Relaxed structures from a DFT study of SiCl3 adsorbed on Mo(110)

They can include metastable forms and reference structures, such as a clean host or a free molecule. Learned potentials proposed many of the starting structures, and made any amorphous part.

A slab (Cl3Mo64Si), relaxed in rev-vdW-DF2 with the first 32 atoms held:
68
Lattice="10.9074 0 0 -3.6358 10.2836 0 0 0 25" pbc="T T F"
Mo 0 0 6
Mo 2.727 0 6
Mo 5.454 0 6
Mo 8.181 0 6
Mo -0.909 2.571 6
Mo 1.818 2.571 6
Mo 4.545 2.571 6
Mo 7.272 2.571 6
Mo -1.818 5.142 6
Mo 0.909 5.142 6
Mo 3.636 5.142 6
Mo 6.363 5.142 6
Mo -2.727 7.713 6
Mo 0 7.713 6
Mo 2.727 7.713 6
Mo 5.454 7.713 6
Mo 0.909 1.285 8.226
Mo 3.636 1.285 8.226
Mo 6.363 1.285 8.226
Mo 9.089 1.285 8.226
Mo 0 3.856 8.226
Mo 2.727 3.856 8.226
Mo 5.454 3.856 8.226
Mo 8.181 3.856 8.226
Mo -0.909 6.427 8.226
Mo 1.818 6.427 8.226
Mo 4.545 6.427 8.226
Mo 7.272 6.427 8.226
Mo -1.818 8.998 8.226
Mo 0.909 8.998 8.226
Mo 3.636 8.998 8.226
Mo 6.363 8.998 8.226
Mo 3.633 5.121 10.449
Mo 5.473 7.722 10.45
Mo -0.001 0.006 10.464
Mo 2.725 0.001 10.473
Mo 8.181 0 10.455
Mo 1.812 2.57 10.464
Mo 4.542 2.564 10.463
Mo 7.261 2.58 10.472
Mo 9.996 2.573 10.457
Mo 0.908 5.141 10.456
Mo 9.077 5.149 10.472
Mo 6.349 5.152 10.471
Mo -2.722 7.717 10.464
Mo 0.005 7.708 10.464
Mo 2.736 7.706 10.464
Mo 1.824 10.28 10.464
Mo 6.37 1.247 12.591
Mo 0.898 1.293 12.607
Mo 3.623 1.266 12.59
Mo 9.091 1.284 12.602
Mo 8.199 3.843 12.576
Mo 0.001 3.855 12.602
Mo 2.701 3.855 12.583
Mo -0.871 6.433 12.592
Mo 1.813 6.428 12.616
Mo 4.526 6.441 12.624
Mo -1.805 9.015 12.591
Mo 0.913 8.995 12.6
Mo 3.633 9.003 12.615
Mo 6.355 9.022 12.583
Mo 5.437 3.82 12.671
Mo 7.299 6.454 12.673
Si 5.306 5.88 14.87
Cl 5.574 3.69 15.238
Cl 7.454 6.367 15.248
Cl 4.474 6.449 16.693

A slab (Cl3Mo64Si), relaxed in rev-vdW-DF2 with the first 32 atoms held:
68
Lattice="10.9074 0 0 -3.6358 10.2836 0 0 0 25" pbc="T T F"
Mo 0 0 6
Mo 2.727 0 6
Mo 5.454 0 6
Mo 8.181 0 6
Mo -0.909 2.571 6
Mo 1.818 2.571 6
Mo 4.545 2.571 6
Mo 7.272 2.571 6
Mo -1.818 5.142 6
Mo 0.909 5.142 6
Mo 3.636 5.142 6
Mo 6.363 5.142 6
Mo -2.727 7.713 6
Mo 0 7.713 6
Mo 2.727 7.713 6
Mo 5.454 7.713 6
Mo 0.909 1.285 8.226
Mo 3.636 1.285 8.226
Mo 6.363 1.285 8.226
Mo 9.089 1.285 8.226
Mo 0 3.856 8.226
Mo 2.727 3.856 8.226
Mo 5.454 3.856 8.226
Mo 8.181 3.856 8.226
Mo -0.909 6.427 8.226
Mo 1.818 6.427 8.226
Mo 4.545 6.427 8.226
Mo 7.272 6.427 8.226
Mo -1.818 8.998 8.226
Mo 0.909 8.998 8.226
Mo 3.636 8.998 8.226
Mo 6.363 8.998 8.226
Mo 0.011 0.035 10.43
Mo 3.612 5.115 10.425
Mo 5.458 7.718 10.449
Mo 1.809 2.574 10.473
Mo 4.547 2.561 10.462
Mo 7.271 2.565 10.462
Mo 9.993 2.577 10.479
Mo 6.362 5.136 10.464
Mo 9.08 5.139 10.457
Mo 0.895 5.161 10.451
Mo -2.713 7.713 10.479
Mo 0.002 7.714 10.474
Mo 2.725 7.713 10.471
Mo -0.893 10.277 10.467
Mo 1.844 10.277 10.463
Mo 4.531 10.278 10.455
Mo 1.005 1.235 12.633
Mo 3.629 1.317 12.598
Mo 6.403 1.273 12.609
Mo 9.046 1.341 12.631
Mo 2.745 3.85 12.58
Mo 5.471 3.831 12.612
Mo -0.052 3.906 12.641
Mo 8.103 3.92 12.608
Mo -0.876 6.383 12.645
Mo 1.862 6.39 12.612
Mo 4.505 6.37 12.59
Mo 0.967 8.956 12.632
Mo 6.39 9.04 12.572
Mo -1.882 9.061 12.633
Mo 7.229 6.423 12.676
Mo 3.636 8.977 12.695
Si 5.462 7.709 14.406
Cl -0.311 2.174 14.522
Cl -0.59 8.097 14.527
Cl 5.487 7.715 16.483

A slab (Cl3Mo64Si), relaxed in rev-vdW-DF2 with the first 32 atoms held:
68
Lattice="10.9074 0 0 -3.6358 10.2836 0 0 0 25" pbc="T T F"
Mo 0 0 6
Mo 2.727 0 6
Mo 5.454 0 6
Mo 8.181 0 6
Mo -0.909 2.571 6
Mo 1.818 2.571 6
Mo 4.545 2.571 6
Mo 7.272 2.571 6
Mo -1.818 5.142 6
Mo 0.909 5.142 6
Mo 3.636 5.142 6
Mo 6.363 5.142 6
Mo -2.727 7.713 6
Mo 0 7.713 6
Mo 2.727 7.713 6
Mo 5.454 7.713 6
Mo 0.909 1.285 8.226
Mo 3.636 1.285 8.226
Mo 6.363 1.285 8.226
Mo 9.089 1.285 8.226
Mo 0 3.856 8.226
Mo 2.727 3.856 8.226
Mo 5.454 3.856 8.226
Mo 8.181 3.856 8.226
Mo -0.909 6.427 8.226
Mo 1.818 6.427 8.226
Mo 4.545 6.427 8.226
Mo 7.272 6.427 8.226
Mo -1.818 8.998 8.226
Mo 0.909 8.998 8.226
Mo 3.636 8.998 8.226
Mo 6.363 8.998 8.226
Mo 7.274 2.592 10.45
Mo 1.799 10.275 10.45
Mo 8.172 0.006 10.464
Mo 10.902 0.005 10.464
Mo -0.908 2.572 10.455
Mo 1.831 2.564 10.472
Mo 4.558 2.561 10.471
Mo -1.812 5.143 10.464
Mo 0.912 5.14 10.457
Mo 3.647 5.132 10.472
Mo 6.365 5.149 10.464
Mo -2.725 7.712 10.473
Mo 0.001 7.707 10.464
Mo 2.726 7.712 10.456
Mo 5.448 7.716 10.464
Mo -0.915 10.279 10.464
Mo 0.872 1.28 12.591
Mo 6.383 1.271 12.623
Mo 9.095 1.284 12.615
Mo -0.001 3.857 12.602
Mo 2.709 3.869 12.576
Mo 8.206 3.858 12.583
Mo -0.898 6.42 12.606
Mo 1.817 6.428 12.602
Mo 7.283 6.446 12.591
Mo 4.538 6.464 12.592
Mo -1.831 8.981 12.591
Mo 0.916 8.974 12.583
Mo 3.639 8.993 12.615
Mo 6.358 9.002 12.6
Mo 3.609 1.26 12.674
Mo 5.469 3.891 12.674
Si 5.606 1.822 14.873
Cl 3.457 1.337 15.249
Cl 5.354 4.009 15.249
Cl 6.44 1.229 16.688
